Relaxed structures from a DFT study of F on O's site in amorphous In-Ga-Zn oxide (In:Ga:Zn = 1:1:4)

They can include metastable forms and reference structures, such as a clean host or a free molecule. Learned potentials proposed many of the starting structures, and made any amorphous part.

A periodic cell (FGa12In12O83Zn48, charge +1), relaxed in r2SCAN:
156
Lattice="12.4919 0 0 0 12.4919 0 0 0 12.4919" pbc="T T T"
Ga 2.502 2.094 0.094
Zn 0.596 7.027 0.092
O 2.886 4.653 0.153
Zn 5.402 10.838 0.239
O 1.946 0.342 0.262
O 9.62 5.979 0.336
O 5.659 0.273 0.421
In 7.424 6.328 0.397
Zn 3.833 6.403 0.378
O 5.374 7.5 0.383
O 6.411 4.542 0.477
O 8.531 2.17 0.828
O 11.326 0.95 0.858
O 9.626 9.069 0.966
O 8.434 11.807 1.062
Zn 11.584 9.696 1.386
Zn 2.767 11.353 1.359
Zn 0.438 0.286 1.599
Ga 7.355 3.358 1.554
O 3.273 2.43 1.776
O 0.856 10.841 1.818
Zn 4.935 1.201 1.947
Ga 3.064 4.245 1.94
In 9.649 0.794 2.027
O 0.264 6.702 2.004
Zn 10.167 5.287 2.074
Zn 5.544 8.335 2.127
O 5.673 10.271 2.1
O 7.321 7.371 2.186
O 3.803 5.944 2.357
Ga 8.892 8.308 2.489
Zn 7.446 11.099 2.536
O 6.078 2.573 2.644
O 8.359 4.481 2.631
O 3.604 12.431 2.769
O 9.801 6.891 3.138
O 10.714 11.814 3.093
O 0.739 1.471 3.203
O 1.755 4.412 3.235
In 1.936 6.658 3.187
O 11.622 9.178 3.288
O 2.199 8.732 3.43
Ga 0.834 9.92 3.446
Zn 0.153 3.306 3.501
O 11.033 4.296 3.58
Zn 11.608 7.236 3.565
O 8.397 9.715 3.581
Zn 4.929 11.326 3.633
Zn 2.671 1.428 3.705
Zn 7.71 5.963 3.721
O 9.071 1.669 3.847
O 6.641 12.286 3.862
Zn 12.081 0.157 4.106
Zn 9.249 3.53 4.143
Zn 4.789 6.314 4.147
O 5.089 8.234 4.051
Zn 10.183 10.332 4.16
Ga 5.768 3.258 4.337
O 6.085 5.032 4.486
O 3.968 2.847 4.692
Zn 6.831 8.928 4.721
O 0.688 11.082 4.825
Ga 7.722 0.87 4.858
Zn 3.458 8.906 4.917
O 2.97 6.271 4.986
O 7.733 7.327 5.033
Zn 2.496 4.234 5.128
O 3.954 10.813 5.262
O 6.912 2.409 5.533
O 11.751 6.932 5.504
O 0.475 3.699 5.598
O 2.295 1.048 5.747
O 9.115 4.751 5.753
O 11.714 0.635 5.921
In 11.223 4.894 5.866
Zn 2.244 11.606 5.88
O 10.419 9.935 6.086
O 8.747 0.021 6.177
Zn 0.633 1.905 6.228
O 6.783 10.13 6.18
Zn 3.958 1.795 6.379
Ga 10.97 8.199 6.628
O 2.541 8.442 6.551
Ga 5.263 10.989 6.591
Zn 11.909 11.16 6.596
In 7.941 6.401 6.761
Zn 8.534 10.67 6.792
O 5.22 0.32 6.878
Ga 10.173 0.909 6.939
Zn 8.094 3.333 6.939
Ga 2.842 6.627 6.865
O 2.846 4.66 7.012
O 10.092 2.708 7.18
O 1.176 11.17 7.515
O 9.614 7.413 7.561
O 6.89 4.806 7.678
Zn 4.877 4.589 7.875
O 4.415 6.592 7.858
O 11.904 4.969 8.039
O 4.548 2.597 8.134
Zn 1.286 4.43 8.084
O 12.051 8.575 8.115
O 4.496 10.175 8.075
In 1.593 9.188 8.211
O 10.954 12.29 8.244
Ga 5.977 1.34 8.252
O 7.657 1.95 8.315
F 0.502 2.148 8.308
O 7.068 7.574 8.445
Zn 5.237 8.35 8.37
O 1.716 6.903 8.642
Zn 11.076 3.335 8.694
O 8.358 10.423 8.712
Zn 0.545 0.007 8.827
Zn 3.851 11.723 8.93
In 12.098 6.756 9.256
In 8.877 8.457 9.345
O 2.529 0.441 9.504
Zn 3.068 2.443 9.537
O 5.585 0.013 9.567
In 7.069 5.734 9.637
Zn 9.844 11.602 9.633
O 2.3 4.273 9.725
In 3.368 6.276 9.894
Zn 7.145 11.379 9.939
O 8.687 4.516 10.127
O 5.133 5.075 10.116
In 8.462 2.391 10.214
O 4.388 8.194 10.168
O 1.523 9.893 10.199
O 10.286 7.176 10.257
O 10.593 2.629 10.369
O 8.54 0.215 10.669
O 12.449 12.096 10.676
O 10.073 10.006 10.765
Zn 12.086 10.075 10.875
O 7.571 7.302 11.041
Zn 10.194 5.247 11.083
Zn 1.994 11.754 11.099
Zn 5.191 0.973 11.19
O 6.629 2.316 11.162
O 12.272 5.703 11.167
Zn 5.968 8.459 11.255
Zn 2.933 8.986 11.294
O 3.854 2.337 11.351
Zn 1.29 4.514 11.408
In 11.831 1.447 11.472
Zn 5.324 3.753 11.535
O 6.843 10.203 11.507
O 2.386 7.168 11.743
O 0.902 2.718 11.939
Zn 10.334 7.798 12.114
Zn 8.776 10.42 12.233
O 3.502 10.591 12.208
O 12.124 8.715 12.297
Zn 7.558 0.724 12.408

A periodic cell (FGa12In12O83Zn48, charge +1), relaxed in HSE06:
156
Lattice="12.4919 0 0 0 12.4919 0 0 0 12.4919" pbc="T T T"
Ga 2.497 2.111 0.087
Zn 0.605 7.038 0.09
O 2.851 4.664 0.165
Zn 5.399 10.848 0.243
O 1.946 0.361 0.268
O 9.602 5.99 0.335
O 5.665 0.28 0.415
In 7.412 6.327 0.399
Zn 3.819 6.412 0.386
O 5.373 7.496 0.392
O 6.429 4.538 0.48
O 11.32 0.958 0.85
O 8.532 2.164 0.848
O 9.62 9.069 0.963
O 8.44 11.808 1.072
Zn 11.583 9.69 1.385
Zn 2.758 11.365 1.357
Zn 0.433 0.299 1.596
Ga 7.359 3.354 1.563
O 3.264 2.447 1.768
O 0.855 10.85 1.824
Zn 4.923 1.217 1.928
Ga 3.042 4.255 1.94
In 9.654 0.79 2.025
O 0.296 6.72 2.014
Zn 10.143 5.287 2.076
Zn 5.552 8.343 2.131
O 5.67 10.277 2.101
O 7.324 7.363 2.181
O 3.788 5.948 2.356
Ga 8.889 8.3 2.478
Zn 7.446 11.094 2.543
O 6.075 2.573 2.641
O 8.359 4.472 2.643
O 3.609 12.444 2.765
O 9.804 6.896 3.13
O 10.715 11.825 3.097
O 0.729 1.475 3.206
O 1.756 4.424 3.245
In 1.95 6.67 3.194
O 11.626 9.182 3.281
Ga 0.83 9.928 3.445
Zn 0.158 3.317 3.505
O 2.186 8.736 3.45
O 11.035 4.304 3.578
Zn 11.607 7.242 3.551
O 8.401 9.7 3.573
Zn 4.934 11.347 3.634
Zn 2.663 1.429 3.703
Zn 7.691 5.957 3.715
O 9.08 1.665 3.838
O 6.654 12.283 3.873
Zn 12.079 0.16 4.119
Zn 9.267 3.526 4.145
Zn 4.782 6.315 4.148
O 5.093 8.231 4.056
Zn 10.185 10.329 4.148
Ga 5.766 3.251 4.331
O 6.069 5.022 4.465
O 3.97 2.847 4.696
Zn 6.845 8.909 4.73
O 0.684 11.082 4.824
Ga 7.736 0.872 4.852
Zn 3.458 8.909 4.922
O 2.967 6.283 4.99
O 7.722 7.298 5.047
Zn 2.496 4.242 5.131
O 3.957 10.816 5.262
O 6.919 2.407 5.519
O 11.746 6.936 5.497
O 0.462 3.702 5.598
O 2.291 1.049 5.745
O 9.146 4.742 5.772
O 11.715 0.637 5.932
In 11.237 4.911 5.855
Zn 2.238 11.608 5.878
O 10.427 9.929 6.079
O 8.749 0.023 6.177
Zn 0.631 1.911 6.235
O 6.788 10.138 6.164
Zn 3.959 1.788 6.372
Ga 10.971 8.198 6.621
O 2.563 8.441 6.576
Ga 5.267 10.983 6.584
Zn 11.908 11.162 6.598
In 7.965 6.386 6.766
Zn 8.531 10.674 6.794
O 5.201 0.309 6.897
Ga 10.176 0.893 6.947
Zn 8.091 3.322 6.942
Ga 2.852 6.628 6.871
O 2.839 4.673 7.009
O 10.069 2.679 7.204
O 9.61 7.427 7.549
O 1.177 11.152 7.515
O 6.902 4.813 7.676
Zn 4.886 4.589 7.886
O 4.414 6.584 7.869
O 11.899 4.972 8.042
O 4.544 2.597 8.133
Zn 1.293 4.472 8.099
O 12.055 8.545 8.108
O 4.53 10.173 8.074
In 1.575 9.174 8.205
O 10.951 12.263 8.24
Ga 5.963 1.337 8.257
O 7.633 1.951 8.322
F 0.508 2.137 8.308
Zn 5.245 8.339 8.373
O 7.084 7.557 8.451
O 1.711 6.888 8.644
Zn 11.074 3.327 8.687
O 8.353 10.407 8.714
Zn 0.558 12.48 8.834
Zn 3.875 11.722 8.925
In 12.092 6.748 9.257
In 8.876 8.451 9.327
O 2.541 0.427 9.51
Zn 3.07 2.445 9.543
O 5.59 0.02 9.576
In 7.078 5.727 9.633
Zn 9.833 11.592 9.633
O 2.311 4.285 9.729
In 3.373 6.282 9.89
Zn 7.142 11.372 9.947
O 8.685 4.504 10.116
O 5.144 5.087 10.117
In 8.462 2.382 10.198
O 10.279 7.182 10.24
O 4.394 8.185 10.168
O 1.519 9.887 10.18
O 10.583 2.591 10.353
O 8.531 0.21 10.664
O 12.453 12.103 10.684
O 10.071 10 10.765
Zn 12.086 10.077 10.874
O 7.566 7.276 11.045
Zn 10.165 5.271 11.085
Zn 1.998 11.765 11.107
Zn 5.2 0.992 11.193
O 6.649 2.319 11.165
O 12.266 5.717 11.16
Zn 5.973 8.44 11.262
Zn 2.936 8.994 11.273
O 3.858 2.349 11.356
Zn 1.279 4.514 11.399
In 11.827 1.447 11.472
Zn 5.351 3.757 11.524
O 6.833 10.195 11.511
O 2.395 7.172 11.732
O 0.898 2.711 11.917
Zn 10.324 7.814 12.098
Zn 8.766 10.419 12.235
O 3.493 10.599 12.205
O 12.119 8.716 12.296
Zn 7.57 0.727 12.415

A periodic cell (FGa12In12O83Zn48, charge -1), relaxed in r2SCAN:
156
Lattice="12.4919 0 0 0 12.4919 0 0 0 12.4919" pbc="T T T"
Zn 0.516 6.952 0.157
Zn 5.36 10.786 0.249
O 1.836 0.413 0.258
Ga 2.454 2.125 0.274
O 6.633 4.561 0.319
O 5.624 0.249 0.402
O 9.649 6.075 0.356
In 7.457 6.409 0.491
Zn 3.933 6.669 0.518
O 5.496 7.685 0.46
O 11.305 1.041 0.694
O 8.472 2.121 0.664
O 1.318 3.576 0.729
O 9.602 9.096 0.997
O 8.432 11.762 1.113
Zn 11.574 9.698 1.395
Zn 2.747 11.428 1.354
Zn 0.292 0.218 1.53
Ga 7.429 3.386 1.489
Ga 2.963 4.333 1.671
O 3.475 2.513 1.811
O 0.864 10.819 1.798
In 9.679 0.812 1.911
Zn 5.022 1.222 1.97
Zn 10.282 5.325 2.038
O 0.196 6.636 2.068
O 5.656 10.32 2.143
Zn 5.602 8.393 2.249
O 3.697 6.015 2.348
O 7.35 7.395 2.298
O 6.204 2.584 2.625
O 8.458 4.483 2.562
Ga 8.923 8.334 2.553
Zn 7.436 11.098 2.602
Zn 0.277 3.372 2.671
O 3.614 12.472 2.75
O 10.794 11.85 3.006
O 0.759 1.48 3.059
O 9.818 6.884 3.158
O 1.85 4.377 3.272
In 1.877 6.601 3.266
O 11.617 9.187 3.296
O 11.175 4.183 3.377
Ga 0.834 9.933 3.448
O 2.147 8.695 3.502
Zn 2.691 1.556 3.621
Zn 11.606 7.252 3.637
O 8.433 9.749 3.635
O 9.08 1.657 3.729
Zn 4.892 11.363 3.678
Zn 7.857 5.918 3.792
O 6.61 12.341 3.853
Zn 9.401 3.501 4.031
Zn 12.117 0.255 4.073
O 5.082 8.227 4.127
Zn 4.753 6.292 4.198
Zn 10.227 10.414 4.15
Ga 5.802 3.288 4.295
O 6.132 5.063 4.39
O 4.032 2.88 4.742
Ga 7.757 0.896 4.807
Zn 6.832 8.903 4.799
O 0.672 11.131 4.794
O 2.95 6.252 5.035
Zn 3.425 8.857 4.982
O 7.793 7.342 5.071
Zn 2.506 4.24 5.18
O 3.938 10.782 5.299
O 6.936 2.415 5.491
O 11.749 6.893 5.542
O 2.307 1.064 5.63
O 9.148 4.779 5.586
O 11.711 0.689 5.893
In 11.226 4.834 5.923
Zn 2.231 11.635 5.867
O 0.573 3.829 5.961
O 8.809 0.058 6.112
Zn 0.655 1.939 6.13
O 10.446 9.927 6.07
O 6.811 10.22 6.14
Zn 3.955 1.783 6.375
Ga 10.971 8.181 6.644
O 2.486 8.39 6.6
Ga 5.251 10.951 6.637
Zn 11.903 11.189 6.577
In 7.885 6.4 6.796
Zn 8.567 10.729 6.785
Zn 8.059 3.274 6.909
O 5.142 0.274 6.96
Ga 10.196 0.968 6.967
Ga 2.901 6.597 6.955
O 10.041 2.781 7.103
O 2.869 4.677 7.144
O 4.67 6.626 7.427
O 9.578 7.436 7.543
O 1.171 11.142 7.493
O 6.963 4.75 7.698
Zn 4.839 4.632 7.914
Zn 1.16 4.228 7.998
O 11.753 4.969 8.149
O 12.074 8.503 8.124
O 4.556 10.093 8.136
F 0.751 1.989 8.197
O 4.463 2.566 8.161
O 10.915 12.227 8.186
Ga 5.888 1.335 8.341
O 7.596 1.876 8.314
In 1.592 9.165 8.253
Zn 5.157 8.19 8.418
O 7.081 7.527 8.525
O 8.343 10.43 8.691
Zn 10.556 3.595 8.829
O 1.821 6.883 8.811
Zn 0.534 12.477 8.82
Zn 3.847 11.64 8.954
In 12.169 6.714 9.302
In 8.879 8.462 9.321
O 2.517 0.334 9.508
Zn 2.938 2.361 9.525
O 5.52 12.474 9.64
In 7.088 5.637 9.677
Zn 9.809 11.665 9.66
O 2.004 4.125 9.818
O 5.067 5.058 9.933
Zn 7.051 11.292 9.904
O 10.346 2.12 10.01
O 8.871 4.446 9.994
O 10.316 7.221 10.248
O 4.317 7.994 10.227
O 1.513 9.867 10.22
In 8.311 2.273 10.287
In 3.144 5.976 10.317
O 8.373 0.079 10.728
O 12.403 12.061 10.661
O 10.03 10.005 10.768
Zn 12.063 10.095 10.902
O 6.393 2.444 10.974
Zn 10.155 5.37 11.11
O 7.573 7.206 11.06
Zn 1.945 11.765 11.11
Zn 5.07 1.028 11.223
O 12.227 5.653 11.229
Zn 5.961 8.388 11.179
In 11.928 1.614 11.285
Zn 0.688 3.932 11.308
Zn 2.907 8.956 11.29
O 3.63 2.268 11.367
O 6.792 10.14 11.504
Zn 5.17 3.866 11.593
O 2.326 7.209 11.963
Zn 10.313 7.887 12.093
Zn 8.722 10.415 12.219
O 3.452 10.605 12.214
O 12.115 8.713 12.314
Zn 7.49 0.583 12.449
O 3.65 4.837 12.405

A periodic cell (FGa12In12O83Zn48, charge -1), relaxed in HSE06:
156
Lattice="12.4919 0 0 0 12.4919 0 0 0 12.4919" pbc="T T T"
Zn 0.525 6.955 0.15
O 1.842 0.42 0.267
Ga 2.456 2.131 0.266
O 9.616 6.092 0.338
Zn 5.361 10.794 0.254
O 5.63 0.25 0.397
O 6.622 4.563 0.364
In 7.435 6.404 0.481
Zn 3.931 6.666 0.513
O 5.489 7.687 0.465
O 11.288 0.998 0.684
O 8.482 2.126 0.714
O 1.332 3.582 0.719
O 9.601 9.101 0.991
O 8.434 11.775 1.121
Zn 11.583 9.67 1.391
Zn 2.738 11.428 1.355
Zn 0.292 0.222 1.527
Ga 7.425 3.381 1.516
Ga 2.968 4.335 1.665
O 3.473 2.52 1.801
O 0.859 10.814 1.803
In 9.684 0.811 1.925
Zn 5.011 1.229 1.95
Zn 10.24 5.319 2.01
O 0.235 6.675 2.074
O 5.659 10.325 2.146
Zn 5.61 8.402 2.249
O 3.695 6.018 2.342
O 7.352 7.392 2.279
Ga 8.924 8.325 2.534
O 6.197 2.57 2.638
Zn 0.293 3.374 2.63
O 8.443 4.48 2.586
Zn 7.442 11.097 2.606
O 3.619 12.475 2.748
O 10.786 11.866 3.032
O 0.755 1.477 3.054
O 9.819 6.884 3.137
O 11.174 4.164 3.272
O 1.856 4.388 3.263
In 1.898 6.61 3.26
O 11.616 9.184 3.292
O 2.134 8.698 3.522
Ga 0.825 9.934 3.45
Zn 2.684 1.552 3.614
Zn 11.6 7.242 3.621
O 8.437 9.73 3.624
O 9.089 1.663 3.739
Zn 4.902 11.38 3.679
Zn 7.822 5.919 3.77
O 6.632 12.327 3.876
Zn 9.452 3.512 4.021
Zn 12.117 0.262 4.085
O 5.087 8.226 4.128
Zn 10.226 10.402 4.141
Zn 4.75 6.295 4.197
Ga 5.793 3.278 4.299
O 6.111 5.048 4.381
O 4.025 2.878 4.745
Ga 7.768 0.907 4.806
Zn 6.847 8.889 4.803
O 0.665 11.13 4.793
O 2.946 6.261 5.034
Zn 3.424 8.859 4.982
O 7.778 7.312 5.072
Zn 2.496 4.252 5.172
O 3.939 10.783 5.296
O 6.928 2.409 5.494
O 11.747 6.903 5.537
O 2.292 1.068 5.629
O 9.2 4.769 5.607
O 11.71 0.699 5.905
Zn 2.223 11.638 5.86
O 0.549 3.844 5.965
In 11.238 4.875 5.987
O 8.803 0.069 6.125
Zn 0.648 1.954 6.144
O 10.455 9.93 6.069
O 6.809 10.213 6.138
Zn 3.942 1.778 6.37
Ga 10.979 8.192 6.638
O 2.507 8.387 6.622
Ga 5.25 10.94 6.628
Zn 11.902 11.201 6.58
In 7.916 6.391 6.791
Zn 8.557 10.74 6.787
Zn 8.052 3.264 6.911
O 5.118 0.259 6.963
Ga 10.196 0.962 6.974
Ga 2.908 6.594 6.955
O 10.019 2.761 7.14
O 2.86 4.683 7.134
O 4.666 6.613 7.44
O 9.582 7.449 7.523
O 1.171 11.128 7.492
O 6.978 4.764 7.685
Zn 4.839 4.629 7.916
Zn 1.169 4.249 8.013
O 12.08 8.481 8.121
O 4.576 10.092 8.131
F 0.775 1.99 8.203
O 4.456 2.561 8.156
O 11.752 4.973 8.171
In 1.579 9.154 8.246
O 10.912 12.227 8.191
Ga 5.87 1.324 8.322
O 7.562 1.887 8.326
Zn 5.162 8.182 8.417
O 7.101 7.519 8.516
O 8.343 10.421 8.694
Zn 10.543 3.586 8.842
O 1.813 6.87 8.817
Zn 0.553 12.464 8.828
Zn 3.869 11.64 8.95
In 12.171 6.713 9.315
In 8.883 8.462 9.294
O 2.528 0.317 9.514
Zn 2.933 2.356 9.534
O 5.529 12.486 9.637
In 7.087 5.643 9.655
Zn 9.805 11.659 9.664
O 2.019 4.138 9.824
O 5.079 5.056 9.935
Zn 7.056 11.294 9.918
O 8.853 4.45 9.982
O 10.332 2.136 10.056
O 10.306 7.231 10.225
O 4.325 7.983 10.223
O 1.516 9.855 10.2
In 8.302 2.269 10.268
In 3.152 5.976 10.311
O 8.37 0.082 10.729
O 12.413 12.058 10.665
O 10.028 10.002 10.768
Zn 12.066 10.094 10.894
O 6.433 2.436 11.048
Zn 10.126 5.389 11.102
O 7.553 7.179 11.055
Zn 1.948 11.77 11.119
Zn 5.085 1.038 11.221
O 12.211 5.66 11.221
Zn 5.965 8.38 11.188
In 11.923 1.609 11.3
Zn 0.682 3.936 11.298
Zn 2.909 8.954 11.273
O 3.635 2.265 11.366
O 6.787 10.138 11.505
Zn 5.187 3.874 11.604
O 2.334 7.202 11.945
Zn 10.297 7.906 12.07
Zn 8.719 10.431 12.223
O 3.448 10.601 12.215
O 12.109 8.705 12.299
O 3.656 4.837 12.404
Zn 7.501 0.612 12.461
